Relaxed surfaces of MgGa2Te2Se2 (C2)

Miller indices refer to the conventional cell with roughly a = 8.4 Å, b = 11.3 Å, c = 6.0 Å, beta = 133.2°. A slab's termination, or an adsorbate's site, needn't be the most stable one. Unless it was free, the lattice is the bulk crystal's, which may come from another functional.

A (11-1) slab (6 Ga, 3 Mg, 6 Se and 6 Te atoms), relaxed in r2SCAN+rVV10 with the first 7 atoms held:
21
Lattice="6.0767 0 0 -2.9369 6.3004 0 0 0 28.657" pbc="T T F"
Se 4.485 1.927 12.372
Mg 0 0.014 13.106
Te 1.41 4.165 13.562
Ga 3.038 2.27 14.301
Se 1.592 0.481 15.101
Ga 0 4.83 15.658
Te 4.666 2.723 16.285
Se -1.504 4.62 7.098
Te 4.573 0.665 8.333
Mg -0.089 3.048 8.355
Ga 3.317 5.057 8.986
Se 1.855 3.303 9.984
Ga 3.12 1.284 10.398
Te -1.228 5.521 11.101
Se 1.314 5.444 17.654
Mg 2.964 3.599 18.286
Te 1.325 1.325 18.716
Ga -0.059 5.684 19.626
Ga -0.546 1.794 20.35
Se -1.587 3.935 20.409
Te 1.405 6.299 21.675

A (10-1) slab (8 Ga, 4 Mg, 8 Se and 8 Te atoms), relaxed in r2SCAN+rVV10:
28
Lattice="6.0767 0 0 0 11.135 0 0 0 26.2558" pbc="T T F"
Se 4.289 1.136 7.065
Te 1.512 4.108 7.069
Ga 3.053 2.52 8.428
Mg 5.749 0.513 8.932
Ga 0.347 5.028 9.081
Te 4.386 9.458 10.05
Se 1.336 6.943 10.123
Se 1.646 1.435 10.218
Te 4.51 3.873 10.254
Ga 2.892 11.005 11.573
Mg 2.931 5.641 11.725
Ga 5.933 8.129 11.686
Se 4.265 1.333 13
Te 1.204 3.898 13.079
Te 1.53 9.465 13.177
Se 4.546 6.901 13.256
Mg 5.88 0.074 14.531
Ga 2.878 2.561 14.57
Ga 5.918 5.438 14.683
Se 1.088 7.003 16.037
Te 4.301 9.44 16.002
Se 1.398 1.375 16.132
Te 4.425 3.891 16.206
Ga 2.387 10.595 17.175
Mg 3.062 6.08 17.324
Ga 5.758 8.088 17.828
Se 4.521 6.703 19.191
Te 1.222 9.675 19.186

A (110) slab (6 Ga, 3 Mg, 6 Se and 6 Te atoms), relaxed in r2SCAN+rVV10 with the first 7 atoms held:
21
Lattice="5.902 0 0 2.8466 6.3418 0 0 0 28.8943" pbc="T T F"
Se 1.279 2.499 12.492
Ga 2.638 4.451 13.013
Te 4.105 0.136 13.453
Ga 5.589 2.107 14.291
Se 3.996 3.832 14.936
Mg 5.484 5.802 15.735
Te 1.17 1.745 16.403
Se 4.305 5.958 7.068
Te 7.148 3.517 7.984
Ga 2.542 1.317 8.215
Ga 2.812 5.427 8.863
Se 4.369 0.917 9.607
Mg 5.752 2.974 10.426
Te 4.206 5.182 11.026
Se 6.963 5.42 17.8
Ga 5.454 0.999 18.368
Te 3.977 3.125 18.683
Ga 5.477 5.048 19.752
Se 0.939 0.421 20.249
Mg 2.062 2.685 20.634
Te 6.622 4.589 21.949

A (130) slab (8 Ga, 4 Mg, 8 Se and 8 Te atoms), relaxed in r2SCAN+rVV10 with the first 12 atoms held:
28
Lattice="5.902 0 0 2.6377 10.6763 0 0 0 26.39" pbc="T T F"
Mg 2.638 10.668 10.889
Se 7.051 8.563 11.181
Ga 2.742 6.746 11.484
Te 1.259 4.619 11.742
Ga 2.847 2.644 12.373
Se 1.488 0.693 12.896
Te 4.226 7.486 13.494
Mg 5.693 5.174 14.056
Se 4.205 3.068 14.348
Ga 5.798 1.252 14.651
Te 6.952 9.801 14.909
Ga 2.638 7.826 15.54
Te 6.939 7.588 6.932
Se 1.606 3.367 7.41
Mg 2.528 5.621 8.017
Te 4.072 10.128 8.545
Ga 2.551 1.752 8.662
Ga 5.792 8.147 9.089
Se 4.336 6.229 9.767
Te 4.45 2.316 10.336
Se 7.218 5.802 16.106
Te 1.377 2.028 16.665
Mg 5.506 10.329 17.284
Ga 5.305 6.192 17.443
Se 3.989 8.174 17.589
Ga 5.248 2.084 18.256
Te 4.248 4.384 18.83
Se 4.301 0.276 19.253

A (12-1) slab (12 Ga, 6 Mg, 12 Se and 12 Te atoms), relaxed in r2SCAN+rVV10 with the first 14 atoms held:
42
Lattice="6.0767 0 0 0.4057 16.2222 0 0 0 24.7156" pbc="T T F"
Te 1.613 8.085 11.209
Ga 3.241 6.053 11.3
Te 2.135 16.1 11.299
Ga 3.14 2.075 11.383
Se 1.75 12.314 11.387
Se 1.795 4.102 11.482
Mg 3.343 10.267 11.468
Te 4.753 14.051 13.233
Te 4.869 5.845 13.323
Ga 0.304 12.019 13.324
Se 4.485 2.058 13.412
Ga 0.203 8.042 13.407
Mg 0 0.011 13.492
Se 4.935 10.068 13.507
Se 2.232 8.378 6.746
Te 1.639 4.411 6.967
Se 1.286 0.191 7.151
Te 1.862 12.4 7.184
Ga 3.137 10.242 7.733
Ga 2.918 6.351 7.759
Mg 3.216 14.729 8.051
Ga 0.169 0.188 9.183
Te 4.505 2.141 9.152
Mg 0.265 4.254 9.324
Te 5.146 10.098 9.288
Se 4.674 6.391 9.392
Ga 0.366 12.39 9.384
Se 5.184 14.398 9.583
Te 1.528 3.777 15.121
Te 1.942 11.833 15.346
Ga 3.089 1.621 15.377
Se 1.575 8.084 15.441
Mg 3.104 6.012 15.484
Ga 3.418 14.055 15.529
Se 1.954 16.028 15.563
Ga 5.72 3.721 16.798
Ga 5.885 7.879 17.016
Mg 5.813 11.961 17.043
Te 4.557 1.627 17.521
Se 4.74 5.807 17.514
Se 4.514 13.98 17.565
Te 4.853 9.687 18.282

A (13-1) slab (8 Ga, 4 Mg, 8 Se and 8 Te atoms), relaxed in r2SCAN+rVV10 with the first 11 atoms held:
28
Lattice="6.0767 0 0 -2.734 10.4537 0 0 0 26.2391" pbc="T T F"
Ga 3.14 2.442 10.809
Se 1.795 4.411 11.299
Ga 3.241 6.36 11.498
Te 1.613 8.372 11.802
Mg 0 0.008 12.479
Se 4.485 2.032 12.796
Te -1.207 5.764 13.443
Ga 0.203 7.904 13.95
Se -1.142 9.873 14.441
Ga 3.038 1.368 14.639
Te 1.41 3.379 14.944
Te 1.69 5.47 6.925
Se 2.157 9.437 7.539
Ga 2.93 7.274 8.067
Te 4.529 2.86 8.584
Ga 5.858 0.669 8.789
Mg 0.284 4.961 9.221
Se -1.388 7.008 9.659
Te 1.791 0.23 10.289
Mg 3.117 5.42 15.65
Se 1.566 7.521 15.938
Te 4.692 0.824 16.593
Ga 0.081 2.984 17.209
Ga -0.234 7.049 17.467
Se 4.714 4.958 17.606
Mg 2.475 0.67 18.298
Te -1.327 8.691 18.921
Se 1.307 2.676 19.133

A (120) slab (10 Ga, 5 Mg, 10 Se and 10 Te atoms), relaxed in r2SCAN+rVV10 with the first 7 atoms held:
35
Lattice="5.902 0 0 -0.4178 16.4778 0 0 0 22.9057" pbc="T T F"
Te 4.105 10.367 11.264
Ga -0.313 12.504 11.42
Te 4.435 2.367 11.483
Ga -0.209 8.307 11.504
Se 3.996 14.345 11.471
Se 4.335 6.292 11.642
Mg -0.418 16.467 11.59
Se 4.597 9.943 6.566
Te 4.361 5.945 7.121
Te 3.865 14.151 7.122
Se 4.434 1.924 7.45
Ga 5.503 8.223 7.675
Mg 5.349 12.022 7.811
Ga 5.554 3.845 8.036
Te 0.978 16.317 9.17
Ga 2.967 1.864 9.338
Ga 2.702 14.297 9.344
Te 1.435 8.423 9.431
Se 1.478 3.886 9.476
Mg 2.847 6.051 9.551
Se 1.263 12.294 9.622
Te 1.305 4.406 13.191
Ga 2.784 2.322 13.516
Se 1.113 8.335 13.541
Te 1.155 12.923 13.546
Ga 2.816 6.59 13.6
Se 1.53 0.218 13.709
Mg 2.612 10.452 13.713
Ga 5.515 0.343 15.093
Mg 5.301 4.597 15.143
Ga 5.03 12.682 15.11
Se 4.191 2.279 15.556
Se 4.059 10.744 15.748
Te 3.862 6.689 15.901
Te 4.089 14.829 16.204
